Relaxed surfaces of TiMnPt2 (P4/mmm)

Miller indices refer to the conventional cell with roughly a = 2.8 Å, c = 7.5 Å. A slab's termination, or an adsorbate's site, needn't be the most stable one. Unless it was free, the lattice is the bulk crystal's, which may come from another functional.

A (102) slab (20 Mn, 40 Pt and 20 Ti atoms, net moment 11.1 μB), relaxed in r2SCAN:
80
Lattice="5.6774 0 0 2.8387 18.79 0 0 0 23.7492" pbc="T T F"
Mn 2.839 2.075 7.226
Mn 5.677 2.077 7.235
Pt 1.422 4.491 7.244
Pt 4.255 4.491 7.244
Mn 2.839 11.474 7.237
Mn 5.677 11.478 7.228
Pt 4.256 13.892 7.232
Pt 7.098 13.892 7.232
Ti 5.677 6.855 7.334
Ti 2.839 16.285 7.346
Ti 5.678 16.262 7.335
Ti 2.839 6.899 7.353
Pt 1.412 9.146 7.502
Pt 4.266 9.147 7.503
Pt 4.264 18.54 7.504
Pt 7.092 18.54 7.505
Ti 2.838 4.375 9.419
Ti 5.677 4.37 9.414
Ti 2.839 13.764 9.418
Ti 5.678 13.758 9.399
Pt 1.421 2.064 9.619
Pt 4.256 2.064 9.619
Pt 1.415 6.687 9.574
Pt 4.263 6.687 9.575
Pt 4.259 11.455 9.618
Pt 7.096 11.456 9.619
Pt 4.262 16.081 9.571
Pt 7.094 16.081 9.571
Mn 2.839 9.077 9.712
Mn 5.677 9.076 9.72
Mn 2.839 18.477 9.713
Mn 5.677 18.475 9.72
Pt 1.417 4.839 11.758
Pt 4.261 4.839 11.758
Pt 4.261 14.236 11.754
Pt 7.093 14.236 11.754
Ti 2.838 2.532 11.879
Ti 5.678 2.534 11.871
Mn 2.839 7.234 11.879
Mn 5.677 7.235 11.878
Ti 2.839 11.928 11.875
Ti 5.677 11.928 11.875
Mn 2.839 16.623 11.871
Mn 5.677 16.622 11.872
Pt 1.422 0.227 11.991
Pt 4.255 0.228 11.991
Pt 4.261 9.62 11.996
Pt 7.094 9.621 11.996
Mn 2.839 5.38 14.037
Mn 5.677 5.382 14.03
Mn 2.839 14.78 14.038
Mn 5.677 14.781 14.029
Pt 1.417 3.002 14.13
Pt 4.26 3.003 14.13
Pt 4.259 12.401 14.131
Pt 7.096 12.401 14.131
Pt 1.415 7.775 14.178
Pt 4.261 7.775 14.178
Pt 4.262 17.17 14.175
Pt 7.092 17.169 14.175
Ti 2.839 0.697 14.335
Ti 5.678 0.691 14.331
Ti 2.838 10.092 14.331
Ti 5.677 10.099 14.35
Pt 1.414 5.317 16.245
Pt 4.263 5.317 16.245
Pt 4.266 14.71 16.247
Pt 7.089 14.71 16.246
Ti 2.839 7.572 16.403
Ti 5.677 7.595 16.415
Ti 2.838 16.958 16.396
Ti 5.678 17.001 16.416
Pt 1.417 0.576 16.506
Pt 4.261 0.576 16.505
Mn 2.839 2.99 16.514
Mn 5.677 2.992 16.523
Pt 4.256 9.964 16.517
Pt 7.099 9.965 16.517
Mn 2.839 12.383 16.512
Mn 5.677 12.379 16.521

A (203) slab (20 Mn, 40 Pt and 20 Ti atoms, net moment 11.7 μB), relaxed in r2SCAN:
80
Lattice="5.6774 0 0 0 17.2237 0 0 0 27.0389" pbc="T T F"
Ti 2.839 5.334 7.509
Pt 1.408 3.133 7.63
Pt 4.27 3.133 7.63
Mn 0 0.728 7.832
Mn 2.839 0.788 7.872
Pt 1.421 15.749 8.399
Pt 4.257 15.749 8.399
Ti 0 13.468 8.586
Ti 2.839 13.492 8.558
Pt 1.419 11.188 8.909
Pt 4.258 11.188 8.909
Mn 0 8.722 9.093
Mn 2.839 8.757 9.086
Pt 1.426 6.395 9.381
Pt 4.251 6.395 9.381
Ti 0 4.162 9.495
Ti 2.839 3.834 9.704
Pt 1.401 1.474 10.1
Pt 4.277 1.474 10.1
Mn 0 16.359 10.528
Mn 2.839 16.393 10.521
Pt 1.422 13.968 10.772
Pt 4.255 13.968 10.772
Ti 0 11.629 11.078
Ti 2.839 11.625 11.072
Pt 1.42 9.313 11.353
Pt 4.258 9.313 11.353
Mn 0 6.992 11.623
Mn 2.839 6.984 11.594
Pt 1.412 4.631 11.85
Pt 4.265 4.631 11.85
Ti 2.839 2.326 12.196
Ti 0 2.368 12.153
Pt 1.414 0.07 12.687
Pt 4.263 0.07 12.687
Mn 0 14.914 12.968
Mn 2.839 14.923 12.974
Pt 1.422 12.578 13.24
Pt 4.255 12.578 13.24
Ti 0 10.206 13.519
Ti 2.839 10.206 13.519
Pt 1.422 7.834 13.799
Pt 4.255 7.834 13.799
Mn 0 5.498 14.071
Mn 2.839 5.489 14.065
Pt 1.414 3.119 14.352
Pt 4.263 3.119 14.352
Ti 2.839 0.862 14.843
Ti 0 0.821 14.886
Pt 1.412 15.781 15.189
Pt 4.265 15.781 15.189
Mn 0 13.42 15.415
Mn 2.839 13.428 15.445
Pt 1.42 11.099 15.686
Pt 4.258 11.099 15.686
Ti 0 8.783 15.961
Ti 2.839 8.787 15.967
Pt 1.422 6.444 16.267
Pt 4.255 6.444 16.267
Mn 2.839 4.019 16.518
Mn 0 4.053 16.511
Pt 1.401 1.715 16.939
Pt 4.277 1.715 16.939
Ti 2.839 16.578 17.335
Ti 0 16.25 17.544
Pt 1.426 14.017 17.658
Pt 4.251 14.017 17.658
Mn 0 11.69 17.946
Mn 2.839 11.655 17.953
Pt 1.419 9.224 18.13
Pt 4.258 9.224 18.13
Ti 0 6.944 18.453
Ti 2.839 6.92 18.481
Pt 1.421 4.663 18.64
Pt 4.257 4.663 18.64
Mn 2.839 2.4 19.167
Mn 0 2.461 19.207
Pt 1.408 0.055 19.409
Pt 4.27 0.055 19.409
Ti 2.839 15.078 19.53

A (203) slab (20 Mn, 40 Pt and 20 Ti atoms, net moment 14.7 μB), relaxed in r2SCAN with the first 28 atoms held:
80
Lattice="5.6774 0 0 0 17.2237 0 0 0 26.7293" pbc="T T F"
Pt 1.419 9.28 11.36
Pt 4.258 9.28 11.36
Mn 0 6.951 11.668
Mn 2.839 6.952 11.669
Pt 1.419 4.624 11.977
Pt 4.258 4.624 11.977
Ti 0 2.298 12.287
Ti 2.839 2.294 12.285
Pt 1.419 17.192 12.594
Pt 4.258 17.192 12.594
Mn 0 14.863 12.903
Mn 2.839 14.864 12.904
Pt 1.419 12.535 13.212
Pt 4.258 12.535 13.212
Ti 0 10.206 13.519
Ti 2.839 10.206 13.519
Pt 1.419 7.877 13.827
Pt 4.258 7.877 13.827
Mn 0 5.549 14.136
Mn 2.839 5.548 14.135
Pt 1.419 3.22 14.444
Pt 4.258 3.22 14.444
Ti 0 0.891 14.752
Ti 2.839 0.894 14.754
Pt 1.419 15.788 15.062
Pt 4.258 15.788 15.062
Mn 0 13.461 15.371
Mn 2.839 13.46 15.37
Ti 0 5.264 7.43
Ti 2.839 5.254 7.415
Pt 1.416 3.036 7.718
Pt 4.261 3.036 7.718
Mn 0 0.651 7.88
Mn 2.839 0.656 7.893
Pt 1.414 15.623 8.334
Pt 4.264 15.623 8.334
Ti 0 13.337 8.535
Ti 2.839 13.37 8.518
Pt 1.422 11.065 8.885
Pt 4.255 11.065 8.885
Mn 0 8.614 9.133
Mn 2.839 8.61 9.127
Pt 1.421 6.264 9.431
Pt 4.257 6.264 9.431
Ti 0 3.813 9.8
Ti 2.839 3.835 9.793
Pt 1.418 1.417 10.134
Pt 4.259 1.417 10.134
Mn 0 16.299 10.448
Mn 2.839 16.299 10.439
Pt 1.418 13.899 10.722
Pt 4.259 13.899 10.722
Ti 0 11.569 11.034
Ti 2.839 11.58 11.038
Pt 1.422 11.121 15.687
Pt 4.256 11.121 15.687
Ti 0 8.824 15.998
Ti 2.839 8.81 15.997
Pt 1.418 6.479 16.314
Pt 4.259 6.479 16.314
Mn 0 4.051 16.604
Mn 2.839 4.052 16.609
Pt 1.417 1.631 16.868
Pt 4.26 1.631 16.868
Ti 0 16.412 17.349
Ti 2.839 16.394 17.358
Pt 1.417 14.109 17.476
Pt 4.26 14.109 17.476
Mn 0 11.786 17.925
Mn 2.839 11.798 17.931
Pt 1.422 9.326 18.151
Pt 4.255 9.326 18.151
Ti 2.839 7.026 18.511
Ti 0 7.056 18.49
Pt 1.416 4.766 18.702
Pt 4.262 4.766 18.702
Mn 0 2.514 19.105
Mn 2.839 2.508 19.093
Pt 1.418 0.207 19.277
Pt 4.259 0.207 19.277

A (001) slab (4 Mn, 8 Pt and 4 Ti atoms, net moment 2.6 μB), relaxed in r2SCAN with the first 8 atoms held:
16
Lattice="4.0145 0 0 0 4.0145 0 0 0 27.801" pbc="T T F"
Pt 2.007 0 11.092
Pt 0 2.007 11.092
Mn 0 0 12.962
Mn 2.007 2.007 12.963
Pt 2.007 0 14.834
Pt 0 2.007 14.834
Ti 0 0 16.706
Ti 2.007 2.007 16.706
Pt 2.007 0 7.488
Pt 0 2.007 7.488
Ti 0 0 9.21
Ti 2.007 2.007 9.205
Pt 2.007 0 18.618
Pt 0 2.007 18.618
Mn 0 0 20.407
Mn 2.007 2.007 20.411

A (221) slab (12 Mn, 24 Pt and 12 Ti atoms, net moment 7.5 μB), relaxed in r2SCAN with the first 18 atoms held:
48
Lattice="4.0145 0 0 -2.0072 15.1051 0 0 0 26.3882" pbc="T T F"
Pt 2.007 8.206 11.08
Mn 0 10.06 11.329
Pt 2.007 11.916 11.578
Ti 0 13.771 11.827
Pt 0 0.522 12.075
Mn 2.007 2.378 12.324
Pt 0 4.231 12.573
Ti 2.007 6.087 12.821
Pt 0 7.94 13.07
Mn 2.007 9.795 13.319
Pt 0 11.649 13.567
Ti 2.007 13.505 13.816
Pt 2.007 0.255 14.065
Mn 0 2.11 14.313
Pt 2.007 3.965 14.562
Ti 0 5.817 14.81
Pt 2.007 7.673 15.059
Mn 0 9.526 15.308
Mn 0 10.932 7.344
Ti 0 14.402 7.632
Pt 2.007 12.667 7.712
Pt 0 0.902 8.144
Mn 2.007 2.875 8.237
Pt 0 4.898 8.68
Ti 2.007 6.674 8.744
Pt 0 8.558 9.119
Mn 2.007 10.301 9.181
Pt 0 12.243 9.647
Ti 2.007 14.073 9.868
Pt 2.007 0.765 10.098
Mn 0 2.665 10.24
Pt 2.007 4.527 10.587
Ti 0 6.386 10.788
Pt 2.007 11.4 15.559
Ti 0 13.218 15.838
Pt 2.007 15.053 16.044
Mn 2.007 1.806 16.318
Pt 0 3.793 16.573
Ti 2.007 5.528 16.787
Pt 0 7.422 17.056
Mn 2.007 9.226 17.537
Pt 0 11.14 17.464
Ti 2.007 12.941 17.895
Pt 0 14.775 17.951
Mn 0 1.455 18.528
Pt 2.007 3.282 18.466
Pt 2.007 6.507 18.94
Ti 0 4.852 19.009

A (101) slab (16 Mn, 32 Pt and 16 Ti atoms, net moment 8.5 μB), relaxed in r2SCAN:
64
Lattice="5.6774 0 0 2.8387 16.0114 0 0 0 25.3183" pbc="T T F"
Ti 5.677 7.164 7.546
Ti 2.839 15.166 7.589
Pt 1.435 5.001 7.98
Pt 4.243 5.001 7.98
Pt 4.269 13.001 8.024
Pt 7.086 13.001 8.024
Mn 2.839 2.655 8.609
Mn 5.677 2.748 8.611
Mn 2.839 10.688 8.637
Mn 5.677 10.68 8.626
Pt 1.409 0.491 9.288
Pt 4.269 0.491 9.288
Pt 4.257 8.457 9.26
Pt 7.097 8.457 9.26
Ti 2.839 6.25 9.704
Ti 5.677 14.321 9.689
Ti 5.677 5.98 9.936
Ti 2.839 14.005 9.985
Pt 1.44 3.786 10.714
Pt 4.238 3.786 10.714
Pt 4.272 11.8 10.715
Pt 7.083 11.8 10.715
Mn 5.677 1.551 11.348
Mn 2.839 9.546 11.348
Mn 5.677 9.517 11.329
Mn 2.839 1.522 11.395
Pt 1.418 7.194 11.893
Pt 4.259 7.194 11.893
Pt 4.26 15.208 11.921
Pt 7.095 15.208 11.921
Ti 2.839 5.035 12.606
Ti 5.677 13.038 12.596
Ti 5.677 4.94 12.709
Ti 2.839 12.944 12.742
Pt 1.418 2.777 13.421
Pt 4.259 2.777 13.421
Pt 4.258 10.763 13.39
Pt 7.097 10.763 13.39
Mn 5.677 0.452 13.949
Mn 2.839 8.417 13.936
Mn 2.839 0.428 14.004
Mn 5.677 8.448 13.956
Pt 1.403 6.184 14.601
Pt 4.275 6.184 14.601
Pt 4.238 14.195 14.617
Pt 7.117 14.195 14.617
Ti 5.677 11.973 15.339
Ti 2.839 3.972 15.367
Ti 5.677 3.72 15.615
Ti 2.839 11.68 15.617
Pt 4.264 9.496 16.03
Pt 7.091 9.496 16.03
Pt 1.425 1.512 16.058
Pt 4.253 1.512 16.058
Mn 2.839 7.272 16.692
Mn 5.677 7.289 16.711
Mn 2.839 15.345 16.709
Mn 5.677 15.255 16.703
Pt 1.412 4.983 17.322
Pt 4.265 4.983 17.322
Pt 4.242 12.978 17.305
Pt 7.113 12.978 17.305
Ti 5.677 10.834 17.727
Ti 2.839 2.815 17.766

A (221) slab (12 Mn, 24 Pt and 12 Ti atoms, net moment 6.9 μB), relaxed in r2SCAN with the first 18 atoms held:
48
Lattice="4.0145 0 0 -2.0072 15.1051 0 0 0 26.3883" pbc="T T F"
Pt 2.007 4.498 11.081
Ti 0 6.35 11.329
Pt 2.007 8.206 11.578
Mn 0 10.06 11.826
Pt 2.007 11.916 12.075
Ti 0 13.771 12.324
Pt 0 0.522 12.573
Mn 2.007 2.378 12.821
Pt 0 4.231 13.07
Ti 2.007 6.087 13.319
Pt 0 7.94 13.567
Mn 2.007 9.795 13.816
Pt 0 11.649 14.064
Ti 2.007 13.505 14.313
Pt 2.007 0.255 14.562
Mn 0 2.11 14.811
Pt 2.007 3.965 15.059
Ti 0 5.817 15.308
Ti 0 7.292 7.325
Pt 2.007 8.671 7.702
Mn 0 10.714 7.735
Pt 2.007 12.613 8.194
Ti 0 14.342 8.159
Pt 0 0.912 8.636
Mn 2.007 2.882 8.712
Pt 0 5.011 8.999
Ti 2.007 6.554 9.311
Pt 0 8.495 9.63
Mn 2.007 10.389 9.785
Pt 0 12.238 10.106
Ti 2.007 14.065 10.35
Pt 2.007 0.776 10.587
Mn 0 2.682 10.715
Pt 2.007 7.622 15.549
Mn 0 9.495 15.861
Pt 2.007 11.389 16.05
Ti 0 13.203 16.325
Pt 2.007 15.015 16.525
Mn 2.007 1.8 16.759
Pt 0 3.837 17.063
Pt 0 7.304 17.467
Ti 2.007 5.566 17.556
Mn 2.007 9.223 17.95
Pt 0 11.141 17.968
Ti 2.007 12.903 18.404
Pt 0 14.751 18.433
Pt 2.007 3.247 18.809
Mn 0 1.444 18.86

A (225) slab (16 Mn, 32 Pt and 16 Ti atoms, net moment 6.2 μB), relaxed in r2SCAN with the first 25 atoms held:
64
Lattice="4.0145 0 0 -2.0072 18.0239 0 0 0 28.4561" pbc="T T F"
Ti 0 7.965 11.727
Pt 2.007 1.065 11.935
Mn 2.007 12.192 12.144
Pt 0 5.292 12.352
Ti 0 16.419 12.562
Pt 2.007 9.52 12.77
Mn 0 2.619 12.977
Pt 0 13.746 13.186
Ti 2.007 6.847 13.394
Pt 2.007 17.972 13.602
Mn 0 11.075 13.812
Pt 2.007 4.174 14.019
Ti 2.007 15.298 14.227
Pt 0 8.402 14.437
Mn 2.007 1.502 14.645
Pt 2.007 12.628 14.854
Ti 0 5.729 15.062
Pt 0 16.854 15.27
Mn 2.007 9.956 15.479
Pt 0 3.056 15.686
Ti 0 14.184 15.896
Pt 2.007 7.284 16.104
Mn 0 0.383 16.311
Pt 0 11.511 16.521
Ti 2.007 4.612 16.729
Ti 0 2.28 7.673
Pt 2.007 9.182 7.713
Mn 2.007 6.217 7.987
Ti 0 10.704 8.329
Pt 2.007 17.605 8.301
Pt 2.007 3.411 8.59
Mn 2.007 14.624 8.774
Pt 0 7.624 9.014
Ti 2.007 0.747 9.216
Pt 2.007 11.939 9.446
Mn 0 4.966 9.556
Pt 0 16.071 9.831
Ti 2.007 9.167 10.09
Pt 0 2.257 10.283
Mn 0 13.387 10.359
Pt 2.007 6.456 10.701
Ti 2.007 17.522 10.9
Pt 0 10.617 11.008
Mn 2.007 3.78 11.309
Pt 2.007 14.862 11.524
Pt 2.007 15.698 16.897
Mn 0 8.803 17.12
Pt 2.007 1.955 17.452
Ti 2.007 12.968 17.552
Pt 0 6.074 17.737
Mn 0 17.186 18.073
Pt 2.007 10.334 18.241
Ti 0 3.375 18.384
Pt 0 14.528 18.569
Mn 2.007 7.553 18.915
Pt 0 0.597 18.997
Pt 2.007 4.873 19.429
Ti 0 11.576 19.417
Mn 2.007 15.951 19.645
Pt 0 8.947 19.669
Pt 2.007 13.11 19.96
Ti 2.007 1.797 20.139
Mn 0 6.238 20.468
Pt 0 3.303 20.758

A (223) slab (12 Mn, 24 Pt and 12 Ti atoms, net moment 5.4 μB), relaxed in r2SCAN with the first 19 atoms held:
48
Lattice="4.0145 0 0 -2.0072 16.1368 0 0 0 26.3392" pbc="T T F"
Pt 0 9.905 11.075
Mn 0 15.866 11.308
Pt 2.007 5.684 11.54
Ti 2.007 11.643 11.773
Pt 0 1.464 12.006
Mn 0 7.419 12.238
Pt 0 13.38 12.472
Ti 2.007 3.201 12.705
Pt 2.007 9.156 12.937
Mn 2.007 15.115 13.17
Pt 0 4.935 13.402
Ti 0 10.893 13.635
Pt 2.007 0.715 13.868
Mn 2.007 6.672 14.101
Pt 2.007 12.631 14.334
Ti 0 2.449 14.566
Pt 0 8.407 14.799
Mn 0 14.368 15.033
Pt 2.007 4.186 15.265
Pt 0 12.057 7.591
Ti 2.007 13.664 7.925
Pt 0 3.547 8.537
Mn 0 9.141 8.471
Pt 0 15.044 8.841
Ti 2.007 5.14 8.897
Mn 0 0.703 9.103
Pt 2.007 10.74 9.186
Pt 0 6.605 9.691
Ti 0 12.461 9.931
Pt 2.007 2.227 10.148
Mn 2.007 8.227 10.237
Pt 2.007 14.048 10.553
Ti 0 3.988 10.881
Ti 2.007 10.072 15.461
Pt 0 0.017 15.843
Mn 0 5.921 16.091
Pt 0 11.81 16.121
Ti 2.007 1.635 16.406
Pt 2.007 7.608 16.686
Mn 2.007 13.475 17.03
Pt 0 3.386 17.145
Ti 0 9.103 17.518
Pt 0 15.092 17.607
Mn 2.007 4.999 17.854
Pt 2.007 10.799 17.877
Ti 0 0.45 18.431
Pt 2.007 2.052 18.738
Mn 0 12.484 18.672

A (225) slab (16 Mn, 32 Pt and 16 Ti atoms, net moment 6.7 μB), relaxed in r2SCAN with the first 24 atoms held:
64
Lattice="4.0145 0 0 -2.0072 18.0239 0 0 0 27.8306" pbc="T T F"
Mn 2.007 14.427 11.519
Pt 0 7.527 11.726
Ti 2.007 0.631 11.936
Pt 2.007 11.755 12.144
Mn 0 4.854 12.351
Pt 0 15.981 12.561
Ti 2.007 9.082 12.769
Pt 0 2.183 12.977
Mn 0 13.31 13.187
Pt 2.007 6.409 13.394
Ti 2.007 17.534 13.602
Pt 0 10.638 13.811
Mn 2.007 3.738 14.019
Pt 2.007 14.864 14.228
Ti 0 7.965 14.436
Pt 2.007 1.065 14.644
Mn 2.007 12.192 14.853
Pt 0 5.292 15.061
Ti 0 16.419 15.271
Pt 2.007 9.52 15.479
Mn 0 2.619 15.686
Pt 0 13.746 15.895
Ti 2.007 6.847 16.103
Pt 2.007 17.972 16.312
Mn 2.007 8.604 7.45
Pt 0 1.685 7.876
Ti 0 12.889 7.867
Pt 2.007 5.889 8.158
Mn 2.007 16.818 8.198
Ti 2.007 3.239 8.392
Pt 0 10.189 8.422
Pt 2.007 14.037 8.785
Mn 0 7.286 8.93
Pt 2.007 0.212 9.236
Ti 2.007 11.373 9.405
Pt 0 4.498 9.551
Mn 0 15.6 9.778
Pt 2.007 8.718 10.083
Ti 0 1.808 10.264
Pt 0 12.909 10.474
Mn 2.007 5.998 10.709
Pt 2.007 17.119 10.922
Ti 0 10.209 11.136
Pt 2.007 3.264 11.181
Mn 0 11.038 16.516
Pt 2.007 4.214 16.826
Ti 2.007 15.318 16.933
Pt 0 8.363 17.119
Mn 2.007 1.447 17.328
Pt 2.007 12.562 17.541
Ti 0 5.66 17.773
Pt 0 16.77 18.005
Mn 2.007 9.876 18.266
Pt 0 2.984 18.43
Ti 0 14.09 18.606
Pt 2.007 7.239 18.807
Mn 0 0.127 19.176
Pt 0 11.425 19.23
Pt 2.007 15.23 19.541
Ti 2.007 4.261 19.638
Pt 2.007 1.723 19.843
Mn 0 8.673 19.836
Pt 0 5.8 20.173
Ti 2.007 12.546 20.16

A (223) slab (12 Mn, 24 Pt and 12 Ti atoms, net moment 4.1 μB), relaxed in r2SCAN with the first 18 atoms held:
48
Lattice="4.0145 0 0 -2.0072 16.1368 0 0 0 25.6404" pbc="T T F"
Pt 0 14.878 10.841
Ti 2.007 4.699 11.075
Pt 2.007 10.654 11.306
Mn 0 0.477 11.54
Pt 0 6.433 11.772
Ti 0 12.392 12.005
Pt 2.007 2.213 12.238
Mn 2.007 8.17 12.47
Pt 2.007 14.129 12.704
Ti 0 3.947 12.935
Pt 0 9.905 13.168
Mn 0 15.866 13.402
Pt 2.007 5.684 13.634
Ti 2.007 11.643 13.867
Pt 0 1.464 14.1
Mn 0 7.419 14.332
Pt 0 13.38 14.566
Ti 2.007 3.201 14.799
Ti 2.007 6.598 7.408
Mn 0 2.197 7.849
Pt 2.007 12.714 7.836
Pt 0 7.85 8.089
Ti 0 14.328 8.198
Pt 2.007 4.029 8.476
Mn 2.007 9.834 8.51
Pt 2.007 15.8 8.994
Ti 0 5.438 9.183
Pt 0 11.432 9.428
Mn 2.007 1.303 9.56
Pt 2.007 7.213 9.941
Ti 2.007 13.191 10.174
Pt 0 2.973 10.378
Mn 0 8.976 10.553
Pt 2.007 9.217 15.129
Mn 2.007 15.084 15.254
Pt 0 4.887 15.427
Ti 0 10.84 15.709
Pt 2.007 0.823 16.013
Mn 2.007 6.597 16.303
Pt 2.007 12.588 16.437
Pt 0 8.208 16.912
Ti 0 2.324 16.964
Pt 2.007 3.995 17.226
Mn 0 14.201 17.274
Pt 2.007 15.962 17.612
Ti 2.007 9.682 17.731
Mn 0 5.663 17.992
Pt 0 11.294 18.043

A (101) slab (16 Mn, 32 Pt and 16 Ti atoms, net moment 13.5 μB), relaxed in r2SCAN with the first 24 atoms held:
64
Lattice="5.6774 0 0 2.8387 16.0114 0 0 0 24.6544" pbc="T T F"
Pt 1.419 2.734 10.669
Pt 4.258 2.734 10.669
Pt 4.258 10.738 10.668
Pt 7.097 10.738 10.668
Mn 2.839 0.48 11.332
Mn 5.677 0.482 11.333
Mn 2.839 8.485 11.332
Mn 5.677 8.484 11.331
Pt 1.419 6.232 11.995
Pt 4.258 6.232 11.995
Pt 4.258 14.239 11.996
Pt 7.097 14.239 11.996
Ti 2.839 3.978 12.658
Ti 5.677 3.981 12.66
Ti 2.839 11.985 12.659
Ti 5.677 11.985 12.659
Pt 1.419 1.727 13.323
Pt 4.258 1.727 13.323
Pt 4.258 9.731 13.322
Pt 7.097 9.731 13.322
Mn 2.839 7.477 13.986
Mn 5.677 7.479 13.986
Mn 2.839 15.485 13.986
Mn 5.677 15.487 13.987
Ti 2.839 6.054 7.402
Ti 5.677 6.067 7.412
Ti 2.839 14.071 7.418
Ti 5.677 14.057 7.412
Pt 1.415 3.902 8.02
Pt 4.262 3.902 8.02
Pt 4.262 11.904 8.022
Pt 7.092 11.904 8.022
Mn 2.839 1.587 8.605
Mn 5.677 1.581 8.619
Mn 2.839 9.582 8.617
Mn 5.677 9.583 8.624
Pt 1.422 7.35 9.262
Pt 4.255 7.35 9.262
Pt 4.261 15.366 9.264
Pt 7.094 15.366 9.264
Ti 2.839 5.037 9.937
Ti 5.677 5.042 9.943
Ti 5.677 13.043 9.939
Ti 2.839 13.054 9.942
Pt 1.421 5.097 14.616
Pt 4.257 5.097 14.616
Pt 4.26 13.087 14.617
Pt 7.094 13.087 14.617
Ti 2.839 2.787 15.476
Ti 5.677 2.774 15.487
Ti 2.839 10.817 15.484
Ti 5.677 10.787 15.505
Pt 1.423 0.53 15.944
Pt 4.255 0.53 15.944
Pt 4.254 8.535 15.934
Pt 7.101 8.535 15.934
Mn 2.839 14.344 16.649
Mn 5.677 14.339 16.65
Mn 2.839 6.345 16.662
Mn 5.677 6.351 16.663
Pt 1.419 4.095 17.222
Pt 4.258 4.095 17.222
Pt 4.261 12.106 17.253
Pt 7.093 12.106 17.253

A (201) slab (16 Mn, 32 Pt and 16 Ti atoms, net moment 9.3 μB), relaxed in r2SCAN:
64
Lattice="5.6774 0 0 0 15.2378 0 0 0 25.8559" pbc="T T F"
Ti 0 14.757 7.514
Pt 1.42 8.954 7.724
Pt 4.258 8.954 7.724
Mn 0 3.23 8.096
Mn 2.839 3.195 8.127
Pt 1.432 12.71 8.303
Pt 4.245 12.71 8.303
Ti 0 7.073 8.805
Ti 2.839 7.094 8.815
Pt 1.414 1.121 8.974
Pt 4.263 1.121 8.974
Mn 0 10.594 9.334
Mn 2.839 10.549 9.363
Pt 1.421 4.923 9.614
Pt 4.256 4.923 9.614
Ti 2.839 14.244 9.765
Ti 0 14.048 10.077
Pt 1.417 8.485 10.608
Pt 4.26 8.485 10.608
Mn 0 2.656 10.742
Mn 2.839 2.665 10.769
Pt 1.434 12.083 11.232
Pt 4.244 12.083 11.232
Ti 0 6.311 11.561
Ti 2.839 6.316 11.565
Pt 1.419 0.422 11.754
Pt 4.258 0.422 11.754
Mn 0 10.05 12.333
Mn 2.839 10.033 12.355
Pt 1.419 4.181 12.488
Pt 4.258 4.181 12.488
Ti 2.839 13.677 12.858
Ti 0 13.635 13.019
Pt 1.42 7.881 13.362
Pt 4.257 7.881 13.362
Mn 0 2.027 13.492
Mn 2.839 2.004 13.514
Pt 1.418 11.628 14.095
Pt 4.259 11.628 14.095
Ti 0 5.751 14.294
Ti 2.839 5.751 14.288
Pt 1.403 -0.001 14.64
Pt 4.274 -0.001 14.64
Mn 0 9.399 15.084
Mn 2.839 9.407 15.115
Pt 1.422 3.576 15.239
Pt 4.255 3.576 15.239
Ti 2.839 13.227 15.768
Ti 0 13.043 16.084
Pt 1.42 7.141 16.238
Pt 4.258 7.141 16.238
Mn 0 1.541 16.516
Mn 2.839 1.492 16.533
Pt 1.428 10.948 16.892
Pt 4.249 10.948 16.892
Ti 0 4.983 17.041
Ti 2.839 4.967 17.035
Pt 1.406 14.597 17.536
Pt 4.271 14.597 17.536
Mn 0 8.856 17.735
Mn 2.839 8.831 17.753
Pt 1.418 3.128 18.155
Pt 4.259 3.128 18.155
Ti 2.839 12.574 18.33
